Relaxed surfaces of CuGaBeS2Se (Cc)

Miller indices refer to the conventional cell with roughly a = 6.4 Å, b = 11.1 Å, c = 6.4 Å, beta = 109.4°. A slab's termination, or an adsorbate's site, needn't be the most stable one. Unless it was free, the lattice is the bulk crystal's, which may come from another functional.

A (010) slab (4 Be, 4 Cu, 4 Ga, 8 S and 4 Se atoms), relaxed in r2SCAN+rVV10:
24
Lattice="6.3911 0 0 2.1436 6.0449 0 0 0 23.3078" pbc="T T F"
Se 6.445 2.366 6.959
S 4.343 5.344 7.046
Ga 0.277 0.171 7.633
Cu 4.373 3.217 7.632
Be 7.4 3.022 8.848
S 7.249 5.16 8.83
Be 5.277 6.005 8.772
S 2.984 2.142 8.958
Cu 6.284 0.025 10.523
S 6.373 2.294 10.615
Ga 4.166 3.029 10.712
Se 4.299 5.375 10.672
Ga 7.361 3.029 12.596
Se 7.494 5.375 12.636
S 3.178 2.294 12.693
Cu 3.088 0.025 12.785
S 6.179 2.142 14.35
Be 4.204 3.022 14.46
S 4.053 5.16 14.478
Be 8.472 6.005 14.536
Ga 3.472 0.171 15.675
Cu 1.178 3.217 15.676
Se 3.25 2.366 16.348
S 7.538 5.344 16.262

A (13-3) slab (12 Be, 12 Cu, 12 Ga, 24 S and 12 Se atoms), relaxed in r2SCAN+rVV10 with the first 24 atoms held:
72
Lattice="11.0991 0 0 -3.7046 10.4746 0 0 0 23.6225" pbc="T T F"
S 8.814 0.764 10.841
S 2.571 2.402 10.765
Be 9.373 2.824 10.804
Ga 8.123 6.314 10.841
Se 6.199 7.646 10.764
Cu 4.34 0.987 10.876
Ga 3.239 4.635 10.889
Se 1.374 6.052 10.87
Be 2.028 8.143 10.861
S 0.164 9.253 10.94
S 7.617 4.088 10.991
Cu 6.939 9.909 11.012
Se -0.575 3.285 12.61
S 3.192 8.516 12.612
Ga 7.564 0.274 12.735
Se 5.699 1.691 12.717
Ga 1.349 1.953 12.688
Be 6.353 3.782 12.708
S -1.665 6.877 12.688
Cu 4.961 7.101 12.723
Be -1.106 8.938 12.651
S 4.489 4.892 12.787
S -2.861 10.202 12.838
Cu 0.165 5.548 12.859
Se 1.311 5.931 6.609
Se 7.557 4.37 6.776
S 8.673 0.643 7.04
S 0.11 9.524 7.116
S 6.16 7.465 7.185
S 2.512 2.323 7.313
Ga 9.013 2.783 7.62
Ga 2.81 4.537 7.603
Be 7.748 6.35 7.648
Cu 1.687 8.01 7.621
Cu 6.493 9.609 7.588
Be 4.043 0.966 7.698
Cu 0.307 5.47 8.756
Se 5.651 1.614 8.938
Cu 6.54 3.864 8.931
S -1.719 6.717 8.9
Be 5.07 7.222 8.9
Ga 7.516 0.147 8.951
Be 1.337 2.002 9.026
S 4.527 5.096 9.019
Ga -1.037 8.988 8.973
Se -2.939 10.385 9.035
S -0.467 3.246 9.126
S 3.267 8.422 9.133
S 7.553 4.132 14.427
S 2.647 2.499 14.543
Se 0.07 9.479 14.461
S 8.847 0.558 14.616
Be 3.224 4.582 14.558
S 1.513 5.852 14.629
Ga 8.205 6.408 14.639
Se 6.319 7.78 14.59
Ga 1.996 8.132 14.611
Be 7.01 9.869 14.619
Cu 9.451 2.786 14.718
Cu 4.637 1.255 14.836
Be -0.071 5.431 15.845
Be 7.324 0.055 15.935
Ga 0.921 1.928 15.949
Ga 5.938 3.398 15.868
Cu 4.646 7.065 16.013
Cu -1.564 8.828 16.007
S -1.579 6.639 16.431
S -3.163 10.291 16.437
Se 4.235 4.836 16.524
S 3.152 8.642 16.465
S 5.975 1.365 16.713
Se -0.523 3.522 16.755

A (101) slab (12 Be, 12 Cu, 12 Ga, 24 S and 12 Se atoms), relaxed in r2SCAN+rVV10 with the first 24 atoms held:
72
Lattice="10.4585 0 0 0 11.1153 0 0 0 23.4731" pbc="T T F"
Se 4.003 1.033 10.803
Se 9.232 4.524 10.803
Ga 5.222 6.531 10.832
Cu 10.388 6.62 10.764
Cu 5.159 10.053 10.764
Ga 10.452 10.142 10.832
S 9.21 1.002 10.862
Be 0.018 2.721 10.862
Be 5.247 2.836 10.862
S 3.981 4.556 10.862
S 3.754 8.285 10.858
S 8.983 8.388 10.858
Cu 7.766 1.063 12.611
Cu 2.537 4.495 12.611
Ga 2.601 0.974 12.679
S 1.133 2.728 12.705
S 6.362 2.83 12.705
Ga 7.83 4.584 12.679
Se 1.382 6.591 12.65
S 6.588 6.56 12.709
Be 7.854 8.279 12.709
Be 2.625 8.394 12.709
S 1.359 10.113 12.709
Se 6.611 10.082 12.65
S 4.068 1.024 6.887
Se 9.113 1.144 6.939
Se 3.884 4.413 6.939
S 9.297 4.533 6.887
S 8.928 8.271 7.221
S 3.699 8.402 7.221
Cu 4.763 6.51 7.534
Cu 9.992 10.163 7.534
Be 4.921 2.644 7.691
Be 10.15 2.914 7.691
Ga 9.989 6.423 7.778
Ga 4.759 10.25 7.778
Cu 2.728 1.009 8.753
Cu 7.957 4.549 8.753
Ga 7.876 0.994 8.93
Ga 2.647 4.564 8.93
Se 6.634 6.554 8.936
Se 1.405 10.119 8.936
S 1.417 6.538 9.022
Be 2.645 8.291 9.008
Be 7.874 8.382 9.008
S 6.646 10.135 9.022
S 1.198 2.765 9.082
S 6.427 2.792 9.082
Se 9.342 0.921 14.495
Se 4.113 4.637 14.495
Ga 10.367 6.53 14.519
S 3.779 8.32 14.467
S 9.008 8.353 14.467
Ga 5.138 10.143 14.519
S 3.93 1.013 14.565
Be 5.231 2.733 14.56
Be 0.002 2.825 14.56
S 9.16 4.544 14.565
Cu 5.494 6.657 14.751
Cu 0.265 10.016 14.751
Ga 7.472 0.942 15.822
Ga 2.243 4.616 15.822
Be 7.471 8.272 15.869
Be 2.242 8.401 15.869
Cu 2.164 0.882 15.95
Cu 7.393 4.676 15.95
S 6.321 2.737 16.32
S 1.092 2.821 16.32
S 1.264 6.587 16.385
S 6.493 10.086 16.385
Se 6.597 6.67 16.847
Se 1.368 10.003 16.847

A (110) slab (4 Be, 4 Cu, 4 Ga, 8 S and 4 Se atoms), relaxed in r2SCAN+rVV10 with the first 9 atoms held:
24
Lattice="6.3911 0 0 1.0718 6.3263 0 0 0 24.1316" pbc="T T F"
Ga 1.057 2.315 10.085
S 3.257 1.986 10.751
Be 4.29 3.846 10.93
S 6.265 3.441 11.687
Cu 0.966 5.418 11.751
Se 3.241 5.109 12.38
Cu 3.089 0.958 12.767
Se 5.365 0.598 13.368
Be 6.413 2.502 13.64
Se 4.208 1.525 6.826
Cu 5.111 3.373 7.896
Se 1.102 3.472 8.038
Ga 4.182 0.69 8.904
Be 2.11 5.121 8.915
S 4.145 4.957 9.159
S 6.373 0.274 9.834
S 1.984 2.104 14.427
Ga 3.175 4.088 14.463
S 5.444 3.764 15.085
Ga 6.472 5.862 15.445
Be 2.383 0.671 15.836
S 2.228 5.385 16.176
Cu 4.907 2.272 16.474
S 4.023 0.445 17.061
